Relaxed crystal structures

HgZn4SeS4 (I-4), relaxed in r2SCAN+rVV10:
{"group": "I-4", "cell": {"a": 8.717, "c": 5.537}, "sites": [["Zn", "8g", 0.201, 0.1028, 0.2607], ["Hg", "2c", 0, 0.5, 0.25], ["S", "8g", 0.3927, 0.21, 0.0215], ["Se", "2a", 0, 0, 0]]}

LiZn2InSeS3 (P2/m), relaxed in r2SCAN+rVV10:
{"group": "P2/m", "cell": {"a": 6.894, "b": 3.932, "c": 13.636, "beta": 109.13}, "sites": [["Zn", "2m", 0.7258, 0, 0.0862], ["Li", "2n", 0.2171, 0.5, 0.0744], ["S", "2m", 0.4163, 0, 0.1135], ["S", "2n", 0.9121, 0.5, 0.1211], ["In", "2m", 0.5257, 0, 0.3106], ["Zn", "2n", 0.0425, 0.5, 0.3056], ["Se", "2n", 0.7679, 0.5, 0.3859], ["S", "2m", 0.2233, 0, 0.3658]]}

LiZn8GaSe2S8 (P2/m), relaxed in r2SCAN+rVV10:
{"group": "P2/m", "cell": {"a": 6.667, "b": 3.834, "c": 31.688, "beta": 97.95}, "sites": [["Zn", "2m", 0.6904, 0, 0.0329], ["Li", "2n", 0.1915, 0.5, 0.0301], ["S", "2m", 0.3693, 0, 0.0478], ["S", "2n", 0.8711, 0.5, 0.0502], ["Zn", "2m", 0.4114, 0, 0.1221], ["Zn", "2n", 0.9131, 0.5, 0.1243], ["S", "2m", 0.0971, 0, 0.1474], ["S", "2n", 0.5938, 0.5, 0.1467], ["Zn", "2m", 0.1455, 0, 0.2217], ["Zn", "2n", 0.6444, 0.5, 0.2208], ["S", "2m", 0.8263, 0, 0.2447], ["S", "2n", 0.3293, 0.5, 0.2455], ["Zn", "2m", 0.8791, 0, 0.319], ["Zn", "2n", 0.3743, 0.5, 0.3196], ["S", "2m", 0.5606, 0, 0.3439], ["S", "2n", 0.058, 0.5, 0.342], ["Ga", "2m", 0.6029, 0, 0.4191], ["Zn", "2n", 0.1161, 0.5, 0.4164], ["Se", "2m", 0.2958, 0, 0.4481], ["Se", "2n", 0.7968, 0.5, 0.4467]]}

LiZn8GaSe2S8 (Pm), no spin, relaxed in r2SCAN+rVV10:
{"group": "Pm", "cell": {"a": 6.654, "b": 3.838, "c": 31.34, "beta": 90.04}, "sites": [["Se", "1a", 0, 0, 0.0525], ["Se", "1b", 0.5016, 0.5, 0.0536], ["Ga", "1a", 0.3267, 0, 0.0826], ["Zn", "1b", 0.8408, 0.5, 0.0847], ["Li", "1a", -0.0029, 0, 0.1453], ["S", "1a", 0.3343, 0, 0.1557], ["S", "1b", 0.8379, 0.5, 0.1584], ["Li", "1b", 0.5079, 0.5, 0.1465], ["Zn", "1a", 0.3293, 0, 0.2313], ["Zn", "1b", 0.8334, 0.5, 0.231], ["S", "1a", -0.0011, 0, 0.2558], ["S", "1b", 0.4977, 0.5, 0.2546], ["Zn", "1a", -0.0002, 0, 0.3297], ["Zn", "1b", 0.4982, 0.5, 0.329], ["S", "1a", 0.6654, 0, 0.3531], ["S", "1b", 0.1663, 0.5, 0.3537], ["Zn", "1a", 0.6659, 0, 0.4273], ["Zn", "1b", 0.1664, 0.5, 0.4278], ["S", "1a", 0.3333, 0, 0.4517], ["S", "1b", 0.8328, 0.5, 0.4515], ["Zn", "1a", 0.3334, 0, 0.5258], ["Zn", "1b", 0.8333, 0.5, 0.5257], ["S", "1a", 0.0003, 0, 0.5498], ["S", "1b", 0.5002, 0.5, 0.5498], ["Zn", "1a", 0.0008, 0, 0.624], ["Zn", "1b", 0.5003, 0.5, 0.6239], ["S", "1a", 0.6673, 0, 0.6478], ["S", "1b", 0.1675, 0.5, 0.6482], ["Zn", "1a", 0.6681, 0, 0.7219], ["Zn", "1b", 0.1674, 0.5, 0.7224], ["S", "1a", 0.3357, 0, 0.7464], ["S", "1b", 0.8335, 0.5, 0.746], ["Zn", "1a", 0.3318, 0, 0.8205], ["Zn", "1b", 0.8379, 0.5, 0.8202], ["S", "1a", 0.0011, 0, 0.8435], ["S", "1b", 0.5022, 0.5, 0.845], ["Zn", "1a", 0.0104, 0, 0.918], ["Ga", "1b", 0.4944, 0.5, 0.9201], ["Se", "1a", 0.6699, 0, 0.9481], ["Se", "1b", 0.1692, 0.5, 0.9497]]}

LiZn8GaSe9S (Pm), no spin, relaxed in r2SCAN+rVV10:
{"group": "Pm", "cell": {"a": 6.893, "b": 3.975, "c": 32.436, "beta": 90.02}, "sites": [["Se", "1a", 0, 0, 0.055], ["Se", "1b", 0.4974, 0.5, 0.0564], ["Ga", "1a", 0.324, 0, 0.0823], ["Zn", "1b", 0.8398, 0.5, 0.0833], ["Li", "1a", -0.0058, 0, 0.1449], ["S", "1a", 0.3317, 0, 0.153], ["S", "1b", 0.8343, 0.5, 0.1548], ["Li", "1b", 0.5049, 0.5, 0.1456], ["Zn", "1a", 0.3276, 0, 0.2258], ["Zn", "1b", 0.8321, 0.5, 0.2249], ["Se", "1a", -0.0034, 0, 0.2515], ["Se", "1b", 0.4969, 0.5, 0.2505], ["Zn", "1a", -0.002, 0, 0.3265], ["Zn", "1b", 0.4966, 0.5, 0.3258], ["Se", "1a", 0.6637, 0, 0.3513], ["Se", "1b", 0.1646, 0.5, 0.3518], ["Zn", "1a", 0.6641, 0, 0.4265], ["Zn", "1b", 0.1645, 0.5, 0.4269], ["Se", "1a", 0.3314, 0, 0.4522], ["Se", "1b", 0.831, 0.5, 0.452], ["Zn", "1a", 0.3315, 0, 0.5273], ["Zn", "1b", 0.8313, 0.5, 0.5272], ["Se", "1a", -0.0017, 0, 0.5527], ["Se", "1b", 0.4983, 0.5, 0.5527], ["Zn", "1a", -0.0013, 0, 0.6279], ["Zn", "1b", 0.4983, 0.5, 0.6278], ["Se", "1a", 0.6652, 0, 0.6531], ["Se", "1b", 0.1654, 0.5, 0.6534], ["Zn", "1a", 0.6658, 0, 0.7282], ["Zn", "1b", 0.1653, 0.5, 0.7286], ["Se", "1a", 0.3333, 0, 0.754], ["Se", "1b", 0.8315, 0.5, 0.7536], ["Zn", "1a", 0.3282, 0, 0.8292], ["Zn", "1b", 0.837, 0.5, 0.8288], ["Se", "1a", -0.0016, 0, 0.8542], ["Se", "1b", 0.5003, 0.5, 0.8544], ["Zn", "1a", 0.0084, 0, 0.9302], ["Ga", "1b", 0.492, 0.5, 0.9306], ["Se", "1a", 0.6646, 0, 0.956], ["Se", "1b", 0.1695, 0.5, 0.9575]]}

LiZn8InSe7S3 (P2/m), relaxed in r2SCAN+rVV10:
{"group": "P2/m", "cell": {"a": 6.907, "b": 3.969, "c": 32.678, "beta": 97.86}, "sites": [["Zn", "2m", 0.6898, 0, 0.0317], ["Li", "2n", 0.1928, 0.5, 0.032], ["S", "2m", 0.374, 0, 0.0456], ["S", "2n", 0.8627, 0.5, 0.0469], ["Zn", "2m", 0.4094, 0, 0.1176], ["Zn", "2n", 0.9072, 0.5, 0.1187], ["Se", "2m", 0.0931, 0, 0.1433], ["Se", "2n", 0.5916, 0.5, 0.1441], ["Zn", "2m", 0.1416, 0, 0.2187], ["Zn", "2n", 0.6425, 0.5, 0.2195], ["Se", "2m", 0.8266, 0, 0.2446], ["Se", "2n", 0.3249, 0.5, 0.2443], ["Zn", "2m", 0.8823, 0, 0.3202], ["Zn", "2n", 0.3675, 0.5, 0.3196], ["Se", "2m", 0.5584, 0, 0.3436], ["Se", "2n", 0.0587, 0.5, 0.3468], ["In", "2m", 0.6011, 0, 0.4255], ["Zn", "2n", 0.1214, 0.5, 0.4238], ["S", "2m", 0.2769, 0, 0.4474], ["Se", "2n", 0.8127, 0.5, 0.4547]]}

LiCdZn7GaSe8S2 (P2/m), relaxed in r2SCAN+rVV10:
{"group": "P2/m", "cell": {"a": 6.959, "b": 3.97, "c": 32.903, "beta": 97.3}, "sites": [["Zn", "2m", 0.6878, 0, 0.0316], ["Li", "2n", 0.1903, 0.5, 0.0317], ["S", "2m", 0.3721, 0, 0.0449], ["S", "2n", 0.8604, 0.5, 0.0467], ["Zn", "2m", 0.4026, 0, 0.1163], ["Zn", "2n", 0.9032, 0.5, 0.1179], ["Se", "2m", 0.0881, 0, 0.1425], ["Se", "2n", 0.5848, 0.5, 0.1418], ["Zn", "2m", 0.1337, 0, 0.2177], ["Zn", "2n", 0.6317, 0.5, 0.2163], ["Se", "2m", 0.8132, 0, 0.2412], ["Se", "2n", 0.3187, 0.5, 0.2425], ["Zn", "2m", 0.8602, 0, 0.316], ["Zn", "2n", 0.3615, 0.5, 0.3175], ["Se", "2m", 0.546, 0, 0.3441], ["Se", "2n", 0.0416, 0.5, 0.3389], ["Ga", "2m", 0.5878, 0, 0.4208], ["Cd", "2n", 0.1051, 0.5, 0.4196], ["Se", "2m", 0.3047, 0, 0.453], ["Se", "2n", 0.7656, 0.5, 0.4469]]}

LiZn8GaSe2S8 (P21), relaxed in r2SCAN+rVV10:
{"group": "P2_1", "cell": {"a": 7.668, "b": 5.421, "c": 19.237, "beta": 90.49}, "sites": [["Li", "2a", 0.1226, 0.4974, 0.049], ["Zn", "2a", 0.622, 0.5343, 0.0434], ["S", "2a", 0.8762, 0.7557, 0.0536], ["S", "2a", 0.3685, 0.7571, 0.0482], ["Ga", "2a", 0.874, -0.0014, 0.1464], ["Zn", "2a", 0.3616, -0.0257, 0.1487], ["S", "2a", 0.1198, 0.2372, 0.1522], ["Se", "2a", 0.6156, 0.2535, 0.1495], ["Zn", "2a", 0.1278, 0.4791, 0.2508], ["Zn", "2a", 0.6118, 0.4947, 0.255], ["Se", "2a", 0.8722, 0.7518, 0.253], ["S", "2a", 0.3673, 0.7441, 0.2525], ["Zn", "2a", 0.8728, 0.0139, 0.3559], ["Zn", "2a", 0.3705, -0.0049, 0.351], ["S", "2a", 0.1247, 0.2503, 0.3533], ["S", "2a", 0.6188, 0.2487, 0.3538], ["Zn", "2a", 0.1252, 0.5042, 0.4507], ["Zn", "2a", 0.6228, 0.5043, 0.4513], ["S", "2a", 0.874, 0.7497, 0.4513], ["S", "2a", 0.3739, 0.7511, 0.4507]]}

LiHgZn7GaSe2S8 (P21), relaxed in r2SCAN+rVV10:
{"group": "P2_1", "cell": {"a": 7.746, "b": 5.486, "c": 19.361, "beta": 89.99}, "sites": [["Hg", "2a", 0.116, 0.5026, 0.052], ["Zn", "2a", 0.6205, 0.5251, 0.0497], ["S", "2a", 0.8563, 0.7673, 0.0578], ["S", "2a", 0.3856, 0.7872, 0.0496], ["Li", "2a", 0.8713, 0.0063, 0.1552], ["Zn", "2a", 0.3802, 0.0332, 0.1456], ["S", "2a", 0.1257, 0.2324, 0.1588], ["S", "2a", 0.6266, 0.2741, 0.1513], ["Zn", "2a", 0.1193, 0.4782, 0.2514], ["Ga", "2a", 0.6309, 0.5048, 0.2474], ["S", "2a", 0.8762, 0.7358, 0.2547], ["Se", "2a", 0.3742, 0.7534, 0.2504], ["Zn", "2a", 0.8844, 0.983, 0.3514], ["Zn", "2a", 0.3658, -0.0025, 0.3547], ["S", "2a", 0.123, 0.2448, 0.3542], ["Se", "2a", 0.6271, 0.25, 0.3514], ["Zn", "2a", 0.1229, 0.4996, 0.4508], ["Zn", "2a", 0.6267, 0.5152, 0.4535], ["S", "2a", 0.8772, 0.7496, 0.452], ["S", "2a", 0.3728, 0.748, 0.4524]]}

LiCdZn7GaSe2S8 (P21), relaxed in r2SCAN:
{"group": "P2_1", "cell": {"a": 7.777, "b": 5.506, "c": 19.437, "beta": 90.05}, "sites": [["Cd", "2a", 0.124, 0.5098, 0.0519], ["Zn", "2a", 0.624, 0.5284, 0.05], ["S", "2a", 0.8612, 0.7655, 0.056], ["S", "2a", 0.3872, 0.7885, 0.0496], ["Li", "2a", 0.8722, 0.005, 0.1537], ["Zn", "2a", 0.3789, 0.0347, 0.1458], ["S", "2a", 0.1259, 0.238, 0.1573], ["S", "2a", 0.6258, 0.2749, 0.1515], ["Zn", "2a", 0.1184, 0.4771, 0.2511], ["Ga", "2a", 0.6306, 0.5054, 0.2474], ["S", "2a", 0.8756, 0.7355, 0.2548], ["Se", "2a", 0.3739, 0.7534, 0.2505], ["Zn", "2a", 0.8838, 0.9826, 0.3514], ["Zn", "2a", 0.3656, 0.9977, 0.3547], ["S", "2a", 0.1225, 0.2444, 0.354], ["Se", "2a", 0.6268, 0.2505, 0.3513], ["Zn", "2a", 0.1227, 0.4993, 0.4506], ["Zn", "2a", 0.6266, 0.5152, 0.4535], ["S", "2a", 0.8771, 0.7496, 0.452], ["S", "2a", 0.3727, 0.7483, 0.4523]]}

LiZn8GaSe2S8 (P21), relaxed in r2SCAN:
{"group": "P2_1", "cell": {"a": 7.709, "b": 5.444, "c": 19.272, "beta": 90.33}, "sites": [["Ga", "2a", 0.126, 0.4823, 0.0559], ["Zn", "2a", 0.6229, 0.4724, 0.0587], ["Se", "2a", 0.8748, 0.7501, 0.052], ["Se", "2a", 0.3742, 0.7512, 0.0525], ["Li", "2a", 0.8724, 0.0137, 0.1617], ["Zn", "2a", 0.3741, 0.019, 0.161], ["S", "2a", 0.1246, 0.2622, 0.1547], ["S", "2a", 0.6208, 0.2515, 0.1573], ["Zn", "2a", 0.1194, 0.5147, 0.2567], ["Zn", "2a", 0.6243, 0.507, 0.2554], ["S", "2a", 0.8713, 0.7472, 0.2557], ["S", "2a", 0.3718, 0.7547, 0.2547], ["Zn", "2a", 0.8721, 0.999, 0.3524], ["Zn", "2a", 0.3738, 0.0054, 0.3539], ["S", "2a", 0.1231, 0.2486, 0.3517], ["S", "2a", 0.6229, 0.2499, 0.3529], ["Zn", "2a", 0.1235, 0.5023, 0.4502], ["Zn", "2a", 0.6252, 0.5026, 0.451], ["S", "2a", 0.8744, 0.7501, 0.4517], ["S", "2a", 0.3742, 0.7484, 0.4509]]}

LiZn2InSeS3 (Pmn21), relaxed in r2SCAN+rVV10:
{"group": "Pmn2_1", "cell": {"a": 7.865, "b": 6.807, "c": 6.441}, "sites": [["Zn", "4b", 0.2569, 0.3416, 0], ["Li", "2a", 0, 0.8128, 0.0029], ["In", "2a", 0, 0.1659, 0.4887], ["S", "4b", 0.254, 0.3429, 0.3629], ["S", "2a", 0, 0.8182, 0.3756], ["Se", "2a", 0, 0.1668, 0.8892]]}
